Relaxed structures: I-42m V3S(110) on P21/c Pt5Se4(001)

2 cells of V3S(110) on 2 of Pt5Se4(001), with [001] along [010]; the film is strained by +2.5% and −0.5% in the plane and −0.8% along its normal. The learned potential PET-MAD placed the film on the substrate, for up to three pairs of terminations. DFT then relaxed up to 6 Å on each side of the interface, with the rest of the substrate held and the rest of the film rigid, and the same atoms of each slab alone.

The interface (30 Pt, 16 S, 24 Se and 48 V atoms), relaxed in r2SCAN+rVV10:
118
Lattice="4.6365 0 0 0 13.205 0 0 0 40.96" pbc="T T F"
Pt 0.763 4.37 6.667
Se 2.159 6.333 6.669
Pt 0.763 10.973 6.667
Se 2.159 12.936 6.669
Se 3.998 2.389 6.765
Se 3.998 8.992 6.765
Pt 0.773 1.091 8.314
Pt 3.806 5.492 8.349
Pt 0.773 7.694 8.314
Pt 3.806 12.094 8.349
Pt 2.365 3.248 8.386
Pt 2.365 9.85 8.386
Se 2.468 0.222 9.9
Se 0.612 4.181 9.9
Se 2.468 6.825 9.9
Se 0.612 10.784 9.9
Pt 3.884 2.177 10.225
Pt 3.884 8.779 10.225
Pt 1.563 5.485 11.912
Pt 1.563 12.088 11.912
Se 0.176 0.87 12.222
Se 0.176 7.473 12.222
Se 2.943 3.504 12.289
Se 2.943 10.106 12.289
Pt 1.541 2.211 13.829
Pt 0 4.396 13.807
Pt 3.096 6.58 13.784
Pt 1.541 8.814 13.829
Pt 0 10.998 13.807
Pt 3.096 13.183 13.784
Se 1.693 5.288 15.325
Se 1.693 11.89 15.325
Se 4.46 1.319 15.391
Se 4.46 7.922 15.391
Pt 3.074 3.307 15.701
Pt 3.074 9.909 15.701
Pt 0.731 0.029 17.333
Pt 0.782 6.576 17.436
Se 2.117 2.013 17.702
Se 2.176 8.545 17.715
Se 4.019 11.223 17.662
Se 4.047 4.597 17.817
Pt 2.294 12.117 19.139
Pt 3.823 1.114 19.215
Pt 0.782 9.944 19.201
Pt 0.839 3.34 19.341
Pt 3.888 7.709 19.3
Pt 2.41 5.515 19.374
Se 0.603 12.975 20.687
Se 0.784 6.498 20.929
Se 2.386 9.068 20.911
Se 2.612 2.554 21.042
Pt 3.806 11.013 20.976
Pt 4.156 4.516 21.316
V 2.098 5.413 22.866
V 1.206 7.923 23.111
V 4.526 12.182 23.064
V 3.357 1.255 23.295
V 1.033 3.186 23.281
V 3.345 9.812 23.297
S 3.482 7.39 23.472
S 1.042 0.876 23.649
S 1.029 10.211 23.692
S 3.302 3.548 23.836
V 4.621 5.5 24.219
V 2.312 12.159 24.298
V 2.201 6.81 25.448
V 4.554 8.202 25.428
V 2.272 1.611 25.52
V 4.527 0.165 25.586
V 4.597 2.912 25.643
V 2.146 4.431 25.607
V 2.251 9.544 25.576
V 4.51 10.98 25.591
V 4.608 5.626 26.713
V 2.303 12.219 26.748
S 1.1 0.947 27.442
S 3.39 7.558 27.368
S 3.415 3.727 27.478
S 1.116 10.32 27.475
V 1.08 7.958 27.849
V 3.408 1.367 27.886
V 1.095 3.276 27.896
V 3.428 9.865 27.89
V 2.297 5.632 28.184
V 4.615 12.234 28.184
V 4.617 5.631 29.494
V 2.298 12.234 29.494
V 1.08 1.351 29.777
V 3.405 3.31 29.779
V 3.398 7.953 29.777
V 1.087 9.913 29.779
S 3.414 0.933 30.185
S 1.102 3.729 30.179
S 1.095 7.536 30.185
S 3.42 10.331 30.179
V 2.343 5.631 30.895
V 0.025 12.234 30.895
V 2.242 0.26 32.119
V 4.509 1.603 32.099
V 2.19 3.048 32.093
V 4.562 4.394 32.118
V 4.56 6.862 32.119
V 2.191 8.206 32.099
V 4.508 9.651 32.093
V 2.244 10.996 32.118
V 2.314 5.628 33.343
V 4.632 12.23 33.343
V 1.123 1.432 34.127
V 3.445 3.226 34.125
V 3.441 8.035 34.127
V 1.127 9.828 34.125
S 3.473 0.889 34.283
S 1.159 3.766 34.291
S 1.154 7.492 34.283
S 3.477 10.369 34.291
V 4.419 5.629 34.413
V 2.101 12.231 34.413

The strained slab of I-42m V3S(110) alone (16 S and 48 V atoms), relaxed in r2SCAN+rVV10:
64
Lattice="4.6365 0 0 0 13.205 0 0 0 25.6" pbc="T T F"
S 1.096 1.005 7.332
S 3.412 3.856 7.341
V 2.071 5.733 7.268
S 3.414 7.607 7.332
S 1.093 10.459 7.341
V 4.389 12.335 7.268
V 3.366 1.532 7.377
V 1.045 3.329 7.38
V 1.048 8.135 7.377
V 3.364 9.931 7.38
V 4.581 5.733 8.241
V 2.263 12.335 8.241
V 4.515 0.351 9.495
V 2.213 1.718 9.474
V 4.53 3.146 9.477
V 2.196 4.514 9.496
V 2.196 6.954 9.495
V 4.532 8.32 9.474
V 2.212 9.749 9.477
V 4.514 11.117 9.496
V 4.626 5.736 10.708
V 2.308 12.338 10.708
S 1.094 1.034 11.407
S 3.413 3.836 11.409
S 3.412 7.637 11.407
S 1.095 10.439 11.409
V 3.402 1.482 11.844
V 1.085 3.386 11.843
V 1.084 8.085 11.844
V 3.404 9.988 11.843
V 2.29 5.736 12.149
V 4.608 12.339 12.149
V 4.61 5.736 13.459
V 2.291 12.338 13.459
V 1.073 1.455 13.742
V 3.398 3.415 13.744
V 3.391 8.057 13.742
V 1.079 10.017 13.744
S 3.406 1.038 14.15
S 1.095 3.833 14.144
S 1.088 7.64 14.15
S 3.413 10.436 14.144
V 2.336 5.736 14.86
V 0.018 12.339 14.86
V 2.235 0.364 16.084
V 4.502 1.708 16.064
V 2.183 3.153 16.058
V 4.555 4.498 16.083
V 4.553 6.967 16.084
V 2.184 8.31 16.064
V 4.501 9.755 16.058
V 2.237 11.101 16.083
V 2.307 5.732 17.308
V 4.625 12.335 17.308
V 1.115 1.537 18.092
V 3.438 3.33 18.09
V 3.434 8.139 18.092
V 1.12 9.933 18.09
S 3.465 0.994 18.248
S 1.147 7.596 18.248
S 1.151 3.871 18.256
S 3.47 10.473 18.256
V 4.412 5.733 18.378
V 2.094 12.336 18.378
